Relaxed surfaces of CdZn2S3 (Cc)

Miller indices refer to the conventional cell with roughly a = 6.9 Å, b = 11.9 Å, c = 6.8 Å, beta = 109.1°. A slab's termination, or an adsorbate's site, needn't be the most stable one. Unless it was free, the lattice is the bulk crystal's, which may come from another functional.

A (010) slab (4 Cd, 12 S and 8 Zn atoms), relaxed in r2SCAN:
24
Lattice="6.7605 0 0 -2.2182 6.4139 0 0 0 24.2601" pbc="T T F"
S 5.633 0.673 7.089
S 1.29 4.073 7.17
Cd -0.878 3.039 7.672
Zn 1.421 6.251 7.701
Zn 6.702 0.044 9.037
S 2.146 0.9 9.053
Zn 2.227 3.273 9.123
S 4.412 4.128 9.366
S 5.67 0.934 10.978
S 1.096 3.921 11.116
Cd 3.305 0.047 11.162
Zn 5.599 3.257 11.21
Zn 2.219 3.257 13.05
Cd 6.685 0.047 13.098
S 4.476 3.921 13.144
S 2.29 0.934 13.282
S 1.032 4.128 14.894
Zn 5.607 3.273 15.137
Zn 3.322 0.044 15.223
S 5.526 0.9 15.207
Cd 2.502 3.039 16.588
Zn -1.959 6.251 16.559
S 4.67 4.073 17.09
S 2.252 0.673 17.171

A (101) slab (12 Cd, 36 S and 24 Zn atoms), relaxed in r2SCAN with the first 24 atoms held:
72
Lattice="11.0342 0 0 0 11.8039 0 0 0 24.433" pbc="T T F"
S 6.948 6.864 11.12
S 1.431 10.842 11.12
Zn 2.743 0.98 11.231
Cd 8.247 1.025 11.218
S 1.274 2.804 11.248
S 6.791 3.098 11.248
Cd 2.73 4.877 11.218
Zn 8.26 4.922 11.231
Zn 8.259 8.798 11.24
Zn 2.742 8.908 11.24
S 1.384 7.019 11.348
S 6.901 10.687 11.348
S 4.181 0.962 13.084
S 9.698 4.94 13.084
Zn 5.493 2.896 13.204
Zn 11.01 3.006 13.204
Cd 5.481 6.927 13.183
Zn 11.011 6.882 13.196
S 9.541 8.706 13.212
S 4.024 9 13.212
Zn 5.494 10.824 13.196
Cd 10.998 10.779 13.183
S 9.651 1.117 13.313
S 4.134 4.785 13.313
S 1.447 6.864 7.087
S 6.964 10.841 7.087
S 6.784 7.079 7.22
S 1.267 10.627 7.22
S 6.741 2.768 7.257
S 1.224 3.134 7.257
Zn 7.97 0.941 7.745
Cd 2.339 0.987 7.665
Cd 7.856 4.915 7.665
Zn 2.453 4.961 7.745
Zn 2.416 8.769 7.782
Zn 7.933 8.937 7.782
S 9.761 0.962 9.155
Zn 0.022 2.931 9.23
Zn 5.539 2.971 9.23
S 4.244 4.94 9.155
Cd 0.028 6.895 9.172
Zn 5.555 6.903 9.18
Zn 0.038 10.803 9.18
Cd 5.545 10.811 9.172
S 4.085 8.736 9.332
S 9.603 8.97 9.332
S 4.15 1.102 9.379
S 9.667 4.8 9.379
S 1.433 6.868 15.041
S 6.95 10.837 15.041
S 6.82 2.823 15.125
S 1.303 3.079 15.125
Zn 8.268 0.97 15.225
Zn 2.751 4.932 15.225
Zn 2.75 8.801 15.219
Zn 8.267 8.905 15.219
Cd 2.797 1.027 15.268
Cd 8.315 4.875 15.268
S 6.911 6.99 15.289
S 1.394 10.716 15.289
Zn 10.656 2.919 16.663
Zn 5.139 2.982 16.663
Zn 5.098 6.853 16.652
Zn 10.615 10.853 16.652
Cd 10.685 6.897 16.798
Cd 5.168 10.809 16.798
S 9.579 0.99 17.137
S 4.062 4.912 17.137
S 3.95 8.705 17.198
S 9.467 9.001 17.198
S 4.111 1.138 17.424
S 9.628 4.764 17.424

A (33-1) slab (12 Cd, 36 S and 24 Zn atoms), relaxed in r2SCAN with the first 24 atoms held:
72
Lattice="6.8079 0 0 -0.0786 19.1679 0 0 0 24.4448" pbc="T T F"
S 5.316 4.078 11.112
S 0.761 7.127 11.147
Zn 5.348 6.43 11.225
Cd 0.806 9.648 11.234
Zn 0.884 0.047 11.26
S 3.068 0.898 11.35
Zn 3.133 3.242 11.256
S 3.249 10.322 11.28
Cd 3.135 12.843 11.276
S 5.532 13.663 11.259
Zn 5.404 16.014 11.28
S 0.771 16.872 11.371
S 6.467 0.751 13.108
S 4.137 16.87 13.073
Zn 4.246 0.054 13.186
Cd 6.513 3.273 13.195
S 2.147 3.947 13.241
Cd 2.033 6.468 13.237
S 4.431 7.288 13.22
Zn 4.303 9.639 13.241
Zn 6.511 12.84 13.221
Zn 1.953 16.034 13.217
S 6.478 10.496 13.333
S 1.888 13.691 13.311
S 3.041 0.643 7.07
S 0.655 16.851 7.111
S 5.618 3.857 7.187
S 1.09 7.291 7.261
S 3.171 10.385 7.331
S 5.353 13.572 7.298
Cd 3.366 2.998 7.688
Cd 5.728 6.245 7.736
Zn 1.176 9.468 7.831
Zn 3.399 12.572 7.809
Zn 5.609 15.761 7.774
Zn 0.984 18.991 7.751
Cd 4.243 0.058 9.214
Zn 6.548 3.27 9.225
Zn 1.974 6.459 9.236
Zn 4.224 9.614 9.244
S 6.419 10.47 9.162
Zn 6.436 12.819 9.203
S 1.858 13.516 9.187
Cd 1.846 16.043 9.181
S 6.643 0.906 9.341
S 1.934 4.103 9.407
S 4.172 7.275 9.392
S 4.285 16.703 9.355
S 3.014 10.502 15.034
S 3.283 0.923 15.141
S 5.289 13.581 15.061
Zn 3.069 12.863 15.199
Cd 5.316 16.108 15.225
S 0.957 16.769 15.197
Cd 0.879 0.126 15.286
Zn 3.162 3.264 15.256
S 5.339 4.134 15.259
Zn 5.356 6.48 15.268
S 0.756 7.312 15.272
Zn 0.818 9.678 15.277
Zn 2.213 6.19 16.627
Zn 6.782 3.093 16.678
Cd 4.501 9.449 16.74
Zn 2.396 15.866 16.71
Zn 4.516 19.118 16.726
Cd 0.073 12.69 16.755
S 1.991 3.998 17.114
S 4.208 7.054 17.193
S 2.273 13.677 17.226
S 6.726 10.308 17.316
S 6.509 0.962 17.352
S 4.253 16.967 17.35

A (22-1) slab (8 Cd, 24 S and 16 Zn atoms), relaxed in r2SCAN with the first 18 atoms held:
48
Lattice="6.8079 0 0 -1.18 12.9421 0 0 0 25.7024" pbc="T T F"
Zn 0.852 11.405 10.791
S 0.787 9.102 11.239
Zn 5.41 8.248 11.279
S 5.376 5.948 11.744
Zn 3.201 5.086 11.784
S 3.329 2.759 12.119
Cd 0.932 1.952 12.26
S -0.134 12.403 12.647
Cd 4.231 11.73 12.703
S 4.186 9.224 12.999
Zn 1.965 8.547 13.182
S 1.934 6.205 13.427
Zn -0.25 5.4 13.696
S 6.493 3.098 14.143
Zn 4.309 2.243 14.184
S 3.095 12.886 14.649
Zn 0.92 12.024 14.689
S 1.048 9.697 15.024
S 0.742 8.436 6.959
S 5.235 5.327 7.551
Zn 5.735 7.548 7.74
S 3.132 2.145 8.252
Zn 3.382 4.402 8.4
S -0.168 11.907 8.77
Zn 1.196 1.202 8.902
Cd 1.891 8.133 9.035
S 4.369 8.792 9.261
Zn 4.661 11.045 9.329
Cd -0.302 4.869 9.637
S 2.094 5.608 9.821
S 6.468 2.357 10.126
Zn 4.261 1.618 10.175
S 3.066 12.227 10.535
Cd 5.422 8.958 15.191
Cd 3.129 5.769 15.618
S 5.58 6.423 15.571
S 3.119 3.214 15.952
Zn 0.85 2.634 16.076
S 0.696 0.211 16.273
Zn 2.364 8.913 16.711
Zn 4.141 12.19 16.67
Zn 0.223 5.778 17.173
S 4.28 9.988 17.196
Cd 4.796 2.675 17.706
S 2.105 6.892 17.663
Cd 2.431 0.22 17.855
S 0.172 3.674 18.047
S 4.604 0.369 18.684
